Relaxed structures: amorphous Al55Sc35Si10 oxide

A learned potential made each cell by melting and quenching, and DFT then relaxed it at 0 K.

A cell of the glass, with its volume free (Al22O62Sc14Si4), relaxed in r2SCAN+rVV10:
102
Lattice="10.6108 0 0 0 10.6108 0 0 0 10.6108" pbc="T T T"
Si 2.442 0.669 0.049
Si 8.941 4.347 0.032
O 9.593 2.844 0.2
Al 5.202 2.052 0.287
O 4.828 7.724 0.28
O 6.61 1.171 0.361
O 0.212 6.859 0.441
Sc 1.445 8.645 0.526
O 1.881 4.64 0.575
O 3.822 1.08 0.797
Sc 6.872 7.27 0.957
O 9.165 0.513 1.061
O 1.505 0.113 1.247
O 8.746 7.825 1.326
O 9.134 5.156 1.389
O 6.743 9.401 1.352
Si 9.332 2.033 1.646
O 5.126 3.218 1.573
Si 4.177 7.654 1.823
O 6.457 5.601 1.871
O 2.946 8.661 1.941
O 3.734 6.088 1.993
Al 10.052 6.732 2.133
O 8 2.762 2.238
Al 2.243 5.091 2.283
Sc 8.808 9.565 2.394
Al 5.016 4.742 2.511
O 10.596 2.187 2.574
O 0.098 8.42 2.581
O 5.36 7.946 2.841
Sc 2.74 0.016 2.967
Sc 8.014 4.679 3.046
O 0.83 5.8 2.997
Sc 6.165 2.133 3.074
Al 6.138 9.53 3.138
O 3.372 4.167 3.325
O 7.205 0.482 3.462
O 8.975 6.387 3.645
O 4.702 10.488 3.71
O 6.2 4.078 3.811
O 2.307 1.609 4.106
O 7.555 8.837 4.088
O 9.695 10.309 4.101
Al 0.215 8.966 4.238
Sc 0.215 2.141 4.527
O 9.433 3.894 4.46
O 1.824 9.59 4.475
Al 3.118 3.084 4.73
O 4.836 2.254 4.877
Sc 10.577 5.558 4.889
Al 8.103 0.059 5.072
Sc 7.963 7.253 5.244
O 1.382 3.774 5.317
Al 4.933 0.561 5.402
O 8.891 1.696 5.49
O 6.077 6.329 5.455
O 10.254 7.845 5.493
Sc 5.676 4.247 5.807
Al 8.692 3.485 6.061
Al 1.934 10.33 6.07
O 6.426 10.54 6.08
O 0.724 0.931 6.263
O 3.667 4.105 6.279
O 8.863 5.511 6.292
O 3.623 0.081 6.49
O 1.302 6.162 6.467
O 7.075 3.305 6.633
Al 2.07 4.645 6.744
O 8.742 10.208 6.808
Al 9.746 1.073 7.021
Al 5.807 6.928 7.086
Al 0.565 7.669 7.056
O 7.225 7.966 7.168
O 1.745 8.978 7.208
O 9.904 3.042 7.302
Al 7.187 9.731 7.631
O 6.276 5.439 7.883
O 4.41 7.524 7.973
Sc 3.711 9.468 8.123
Sc 8.433 5.883 8.2
O 10.111 7.221 8.418
O 1.784 4.434 8.537
O 10.071 1.042 8.792
O 5.606 9.935 8.79
Sc 0.21 2.878 9.007
Al 5.917 4.341 9.187
O 4.952 2.852 9.364
O 7.969 9.867 9.363
O 10.03 4.867 9.509
Al 4.009 6.862 9.571
O 1.956 1.976 9.806
O 7.554 4.263 9.84
O 4.501 5.228 9.813
O 7.874 6.971 9.798
O 2.298 7.075 9.766
O 2.664 9.945 9.754
Sc 3.123 3.712 9.874
Al 1.068 5.758 9.926
Al 9.423 0 9.971
Al 9.466 7.733 10.109
O 10.397 9.227 10.213
Al 6.524 10.189 10.345

A cell of the glass, with its volume free (Al22O62Sc14Si4), relaxed in r2SCAN+rVV10:
102
Lattice="10.6852 0 0 0 10.6852 0 0 0 10.6852" pbc="T T T"
O 1.202 8.688 0.064
Al 1.275 10.473 0.133
Sc 4.172 4.795 0.34
O 2.345 5.716 0.252
Al 7.141 8.119 0.32
O 10.215 6.001 0.445
O 10.387 0.311 0.734
O 7.619 0.757 0.842
Al 3.372 2.062 1.029
O 1.93 1.112 1.195
O 5.98 9.146 1.192
O 3.838 8.054 1.272
Al 0.154 2.003 1.365
O 7.592 6.876 1.41
Sc 1.844 7.27 1.532
O 4.929 1.582 1.675
O 5.566 4.892 1.751
Al 9.233 6.391 1.858
O 3.236 3.532 2.016
O 10.199 7.785 2.205
Si 7.84 1.223 2.394
Si 4.982 8.629 2.38
O 0.337 3.383 2.509
O 9.408 1.679 2.589
O 7.201 2.688 2.663
Al 6.658 5.925 2.711
Sc 5.265 3.196 2.926
O 1.755 8.879 2.919
O 8.471 5.352 3.035
Al 1.88 3.862 3.119
O 1.769 5.65 3.096
O 5.631 7.401 3.241
O 7.45 0.067 3.424
O 4.39 9.697 3.395
Al 0.12 8.74 3.52
Sc 8.983 3.546 3.563
O 10.179 10.233 4.144
Al 2.932 9.218 4.202
O 5.972 5.296 4.282
O 2.145 2.645 4.437
Al 1.703 6.466 4.629
O 3.176 7.411 4.553
Al 8.517 10.335 4.709
O 0.346 7.559 4.832
Sc 0.649 1.278 4.94
O 4.977 2.754 4.898
Al 4.815 6.663 4.888
O 2.275 10.581 5.134
O 7.623 3.487 5.155
O 10.143 3.195 5.39
Al 5.959 4.102 5.67
O 8.061 8.968 5.693
Sc 3.475 1.788 5.794
O 1.514 5.197 5.864
O 8.637 0.866 6.006
O 4.438 5.297 6.092
O 5.076 7.898 6.121
Al 8.606 2.587 6.231
Al 6.63 8.424 6.505
Al 0.009 4.446 6.611
O 9.575 5.856 6.728
O 1.137 1.496 6.804
Sc 0.015 7.811 6.814
Al 2.936 4.704 6.891
O 10.532 9.761 7.025
O 1.91 8.274 7.131
O 3.925 0.127 7.169
O 7.007 6.787 7.174
O 3.594 3.127 7.339
Sc 1.862 10.298 7.325
O 6.384 3.831 7.417
O 6.45 9.811 7.649
Sc 8.701 10.11 7.559
O 9.038 3.081 7.834
Si 8.453 6.43 7.803
O 0.839 3.961 8.088
O 3.004 5.86 8.138
Si 5.177 0.049 8.182
Sc 4.994 6.603 8.178
O 9.044 7.923 8.213
O 5.687 1.561 8.426
Al 4.973 3.263 8.547
Sc 0.177 2.004 8.638
Al 2.241 7.325 8.561
Al 7.665 3.835 8.711
O 0.593 6.762 8.816
O 9.139 0.658 9.013
O 8.326 5.435 9.041
O 1.441 0.369 9.185
O 3.657 8.07 9.15
O 5.053 4.954 9.271
O 6.021 7.65 9.774
O 4.883 10.353 9.773
Sc 0.763 4.867 9.948
O 6.881 3.096 10.047
Sc 10.181 7.762 10.138
O 4.034 2.788 10.213
Al 4.68 8.679 10.4
O 0.223 2.922 10.49
O 8.566 9.007 10.542
Al 8.905 0.03 10.604
Sc 5.925 1.531 10.576

A cell of the glass, with its volume free (Al22O62Sc14Si4), relaxed in r2SCAN+rVV10:
102
Lattice="10.4632 0 0 0 10.4632 0 0 0 10.4632" pbc="T T T"
Sc 8.916 3.855 0.104
O 5.442 7.309 0.077
O 7.951 7.695 0.099
O 6.272 10.006 0.128
Al 9.37 0.005 0.323
Sc 1.582 4.8 0.348
Al 6.513 1.291 0.464
O 0.882 2.681 0.843
Al 6.573 8.471 0.833
O 8.28 1.175 1.099
O 4.783 4.252 1.087
Sc 9.863 7.398 1.119
Al 4.734 6.06 1.181
O 10.192 5.262 1.266
O 9.412 9.328 1.652
O 6.347 5.882 2.009
O 3.199 1.67 2.126
O 5.88 1.775 2.127
O 8.5 3.531 2.102
O 2.286 4.452 2.222
Al 1.87 2.761 2.314
O 1.108 8.138 2.327
Sc 6.31 3.954 2.516
O 3.774 6.77 2.584
O 6.465 8.257 2.594
Si 4.536 1.194 2.812
Al 8.575 1.836 2.764
O 8.926 6.784 2.815
O 4.607 10.001 2.785
Al 9.27 5.026 2.878
Al 0.121 9.553 2.986
O 9.972 0.907 3.313
Al 7.256 6.691 3.336
Al 3.3 5.274 3.379
Sc 2.766 8.504 3.383
Si 5.779 9.232 3.694
O 1.653 10.214 3.732
O 4.744 4.341 3.847
O 7.539 5.012 3.917
O 1.522 2.678 4.048
O 7.112 10.094 4.145
O 7.621 2.272 4.222
O 9.997 4.384 4.348
O 4.755 1.502 4.441
Al 0.868 1.117 4.537
O 9.971 8.92 4.685
O 2.199 5.405 4.761
O 4.948 8.722 4.943
O 7.33 7.542 5
Al 1.082 4.091 5.061
Al 8.276 9.022 5.055
O 2.286 8.1 5.296
Sc 8.234 3.925 5.441
Sc 6.753 1.067 5.626
Al 5.017 4.629 5.56
O 4.357 6.24 5.801
O 2.56 1.039 5.926
Si 3.997 1.728 5.897
Al 0.696 8.471 5.956
O 0.052 1.252 6.092
Al 2.51 6.541 6.134
O 3.916 3.333 6.169
O 6.533 4.573 6.371
Sc 5.815 7.514 6.445
O 8.136 10.002 6.541
O 0.604 6.883 6.706
O 1.342 3.882 6.788
O 5.051 1.061 6.92
O 7.702 2.228 6.858
O 9.219 4.598 7.082
Al 1.488 0.779 7.279
O 0.817 9.57 7.362
Sc 9.192 1.138 7.661
O 5.969 9.171 7.834
Al 10.438 3.604 7.949
O 2.92 6.177 7.882
O 7.977 7.465 7.928
Sc 3.097 4.112 7.969
Al 7.694 9.193 8.119
Sc 7.061 3.728 8.246
Sc 9.787 6.338 8.174
O 5.422 6.606 8.307
O 0.696 1.96 8.374
O 4.999 3.924 8.556
O 2.617 0.511 8.751
Sc 4.636 10.351 8.844
O 9.001 2.785 8.89
Si 3.952 6.904 9.054
O 3.455 8.476 9.074
O 8.684 10.239 9.131
O 0.324 4.762 9.222
Sc 1.467 9.065 9.262
O 7.884 5.248 9.418
Al 6.956 6.746 9.362
O 2.781 3.2 9.749
O 0.255 7.56 9.672
Al 1.615 1.687 9.922
O 4.865 1.446 10.061
Al 4.747 3.203 10.142
O 6.797 2.973 10.283
O 3.335 6.033 10.327
O 0.655 0.153 10.392

A cell of the glass, with its volume free (Al22O62Sc14Si4), relaxed in r2SCAN+rVV10:
102
Lattice="10.7604 0 0 0 10.7604 0 0 0 10.7604" pbc="T T T"
Al 8.708 8.894 0.196
O 5.215 7.857 0.312
O 2.312 6.951 0.474
O 0.605 10.587 0.602
O 6.731 4.747 0.731
Sc 3.227 0.336 0.967
O 4.455 2.949 1.036
Si 6.54 0.502 1.129
Sc 0.922 8.445 1.085
O 7.395 9.823 1.143
Al 3.675 7.775 1.16
O 1.72 4.347 1.289
O 2.766 9.245 1.39
O 5.08 10.655 1.436
O 9.689 8.577 1.609
Al 5.94 3.556 1.923
Al 7.934 5.414 1.889
O 10.174 2.722 2.034
O 6.687 1.84 2.136
O 9.713 5.563 2.132
Al 0.213 4.285 2.214
Sc 0.276 0.848 2.345
O 2.238 1.473 2.274
Sc 6.277 8.421 2.267
Sc 3.018 3.293 2.426
O 7.682 7.007 2.517
O 9.008 0.429 2.687
O 4.493 7.389 2.658
Al 9.608 7.339 2.848
O 7.428 4.102 2.986
O 4.806 4.508 2.991
O 0.726 7.517 2.993
Sc 8.523 2.304 3.075
Al 4.504 6.076 3.779
O 0.911 4.138 3.853
O 6.309 9.394 3.922
Al 9.157 10.037 3.994
O 0.11 10.476 4.218
O 9.123 8.303 4.313
O 3.251 3.008 4.515
O 2.848 6.02 4.454
Al 1.41 7.177 4.578
O 9.401 2.61 4.843
O 5.074 0.82 4.854
Al 2.287 4.41 4.919
Sc 6.846 4.454 4.973
O 5.726 6.193 4.998
Si 6.229 10.491 5.057
O 7.929 0.058 5.222
O 0.118 6.274 5.345
Al 3.634 1.584 5.459
Sc 10.319 4.294 5.549
O 8.544 5.23 5.461
O 6.995 2.561 5.627
O 1.841 8.371 5.837
Sc 9.1 7.074 5.974
O 2.388 0.526 6.08
Al 8.494 1.617 6.08
Sc 0.677 10.231 6.119
O 1.785 4.328 6.544
O 6.013 9.954 6.596
O 10.047 0.964 6.744
Al 5.889 6.395 6.803
O 6.06 4.644 6.94
O 7.275 7.575 6.887
O 3.983 2.345 7.122
O 4.417 7.369 7.094
O 9.832 8.717 7.164
Al 2.693 7.914 7.33
Sc 6.026 2.731 7.389
O 10.002 3.638 7.551
Al 5.035 8.958 7.621
Sc 7.894 9.375 7.58
Al 2.628 3.427 7.74
O 7.636 1.304 7.752
Al 10.611 2.019 8.032
O 9.669 6.28 7.977
O 3.438 9.404 8.061
Sc 2.689 0.52 8.174
O 1.527 2.21 8.255
O 1.597 7.077 8.388
Al 10.7 7.679 8.425
O 0.948 10.344 8.352
Si 9.644 4.809 8.689
O 6.221 8.905 8.907
O 5.968 6.233 9.073
O 8.209 4.35 9.196
O 5.685 3.301 9.313
O 3.139 4.077 9.307
Al 8.197 1.04 9.394
O 9.915 1.433 9.534
O 8.713 10.054 9.501
Al 6.628 4.711 9.714
Al 10.626 10.431 9.731
O 10.756 4.858 9.844
O 3.562 1.203 9.892
Si 6.292 7.596 9.896
O 10.503 8.495 9.998
Al 4.199 2.831 10.076
Sc 1.827 5.342 10.227
O 6.9 1.188 10.479
O 7.786 7.489 10.472

A cell of the glass, with its volume free (Al22O62Sc14Si4), relaxed in r2SCAN+rVV10:
102
Lattice="10.5958 0 0 0 10.5958 0 0 0 10.5958" pbc="T T T"
O 0.963 4.924 0.01
Sc 1.984 10.32 0.047
O 6.735 4.122 0.114
Sc 9.09 8.52 0.2
Al 4.529 1.671 0.382
O 8.391 6.291 0.369
O 3.955 0.035 0.668
Al 9.99 5.345 0.677
O 2.678 6.752 0.929
Sc 2.556 4.264 0.96
Al 4.428 6.663 1.008
O 0.085 7.194 0.957
Al 5.394 9.601 0.979
O 9.399 1.367 1.526
O 1.429 1.254 1.58
Al 5.801 3.992 1.55
O 4.384 5.006 1.579
O 5.219 2.369 1.784
O 9.682 4.049 1.844
O 4.992 8.107 1.808
O 1.884 9.29 1.808
Al 1.537 7.588 2.009
O 8.726 9.25 1.977
Al 0.162 2.492 2.136
O 6.347 10.407 2.267
Al 8.134 0.447 2.523
O 1.578 3.678 2.584
Al 2.134 0.168 2.82
O 6.625 4.518 2.962
O 7.492 1.931 3.365
Sc 8.455 3.727 3.414
O 3.679 0.515 3.593
Sc 5.559 1.443 3.587
O 1.85 7.022 3.599
Al 8.799 8.77 3.669
Sc 5.354 8.481 3.788
O 10.286 2.457 3.905
O 4.851 6.448 4.149
O 7.31 7.927 4.084
O 8.952 10.481 4.146
O 1.079 10.423 4.2
Al 1.388 3.818 4.325
Al 5.572 4.843 4.331
O 8.472 5.539 4.277
O 10.124 7.806 4.267
O 4.969 3.213 4.607
Al 3.156 6.586 4.727
Al 10.322 0.87 4.775
O 3.559 8.539 4.81
Al 9.902 6.185 4.916
O 2.933 4.764 4.97
O 5.814 10.241 5.05
Sc 1.261 8.577 5.155
O 1.928 2.41 5.286
O 0.422 4.954 5.264
Al 7.415 6.745 5.44
Sc 3.627 10.546 5.604
Al 3.548 3.16 5.697
O 6.481 5.245 5.844
O 2.149 6.982 6.249
O 8.958 6.634 6.435
O 0.014 1.063 6.511
O 4.187 1.658 6.507
O 6.807 8.151 6.54
Si 6.208 9.688 6.545
O 2.119 9.706 6.658
O 10.353 8.756 6.899
Al 1.26 2.289 7.062
Sc 1.461 5.236 7.152
O 2.639 3.559 7.313
O 4.722 9.58 7.254
Al 6.698 4.402 7.374
O 8.03 3.314 7.533
O 7.107 10.555 7.547
O 0.132 3.614 7.618
O 4.815 6.913 7.559
Sc 3.24 8.202 7.572
Si 9.596 7.539 7.652
Sc 0.626 10.306 7.915
O 5.1 4.067 8.046
O 0.133 6.557 8.311
O 1.95 1.213 8.423
Sc 3.899 2.301 8.38
Si 9.368 3.256 8.432
O 7.171 5.691 8.562
Sc 6.356 7.659 8.626
Al 4.451 5.6 8.65
O 2.731 5.874 8.7
O 8.548 8.034 8.795
Al 6.657 0.118 9.22
O 9.662 1.859 9.153
O 2.159 8.755 9.268
O 5.477 1.387 9.512
O 9.14 4.374 9.662
Sc 1.471 6.84 9.849
O 5.929 9.187 9.925
Si 7.712 5.151 10.006
O 5.165 6.477 10.038
O 10.564 10.034 10.084
O 7.991 10.514 10.324
O 3.394 2.857 10.363
Al 9.453 0.8 10.467

A cell of the glass, with its volume free (Al22O62Sc14Si4), relaxed in r2SCAN+rVV10:
102
Lattice="10.6073 0 0 0 10.6073 0 0 0 10.6073" pbc="T T T"
O 2.496 3.782 0.014
Al 10.157 1.649 0.333
O 7.114 4.106 0.322
Sc 1.896 7.324 0.386
O 2.251 9.323 0.432
O 8.699 5.99 0.591
Al 9.588 9.122 0.584
Al 7.12 0.489 0.67
O 3.901 1.176 0.687
O 5.029 8.909 0.714
O 7.856 9.431 0.7
O 8.396 1.654 0.883
Al 6.752 5.787 0.883
Al 2.513 2.24 1.025
O 10.359 10.554 1.145
Al 3.492 4.89 1.167
Sc 8.942 3.886 1.35
O 10.309 7.82 1.521
Al 1.432 10.301 1.708
O 2.099 5.873 1.863
O 5.221 5.325 1.968
O 10.463 2.451 2.077
O 7.114 7.078 2.09
O 6.29 0.367 2.192
O 3.526 3.331 2.181
Al 8.995 6.811 2.214
Sc 5.902 8.828 2.422
O 2.028 1.227 2.498
Sc 4.474 1.028 2.587
O 10.063 5.329 2.677
Sc 8.86 1.398 3.04
O 8.005 3.407 3.064
Si 1.03 5.582 3.095
O 1.558 9.24 3.09
O 4.432 7.408 3.202
Si 5.172 6.006 3.515
Al 0.909 2.388 3.644
O 1.537 4.143 3.634
O 4.44 9.922 3.701
O 8.953 7.403 3.843
Al 3.284 3.534 3.949
O 9.503 10.25 3.941
O 1.266 6.799 4.108
Sc 2.856 8.297 4.214
O 4.672 2.176 4.317
Sc 10.553 8.568 4.273
O 4.229 4.963 4.435
O 7.491 1.026 4.5
O 10.005 2.387 4.57
O 6.329 6.229 4.671
Sc 8.705 3.871 4.803
O 2.297 2.327 4.879
O 6.845 9.006 4.969
Al 6.227 1.945 5.144
Al 7.827 7.358 5.162
Al 5.203 9.679 5.283
Al 8.294 10.214 5.258
O 6.789 3.498 5.604
O 1.371 8.746 5.739
Al 3.609 1.636 5.834
O 4.277 8.302 5.821
O 8.433 5.776 5.934
O 3.048 0.024 6.139
O 9.048 8.645 6.057
O 5.503 0.629 6.197
Sc 5.427 4.778 6.275
O 4.199 3.086 6.787
O 8.484 0.533 6.873
Si 1.995 9.67 6.903
O 9.149 3.59 7.123
Si 8.458 5.061 7.397
Al 4.121 7.982 7.508
O 0.807 10.523 7.626
O 4.486 6.26 7.662
Al 8.862 1.997 7.862
O 6.918 4.803 7.928
Sc 9.517 9.456 7.853
Sc 6.537 0.229 8.036
O 2.601 8.67 8.056
O 1.409 3.089 8.373
O 9.195 6.013 8.398
O 5.113 9.082 8.464
O 7.691 9.311 8.501
O 7.243 2.176 8.574
Sc 3.413 2.928 8.649
O 3.055 1.013 8.667
Al 1.174 1.277 8.771
O 9.909 1.207 9.071
Al 6.653 3.65 9.316
Al 4.783 5.826 9.323
O 4.928 4.057 9.422
O 9.957 8.362 9.626
Al 0.945 4.157 9.743
O 6.015 0.306 9.94
O 0.789 5.923 9.95
Al 9.765 6.59 9.882
Sc 6.482 8.571 9.931
O 6.2 6.572 10.006
Sc 3.893 10.193 10.035
O 10.093 3.467 10.36
O 3.543 6.222 10.484
O 1.321 1.435 10.564
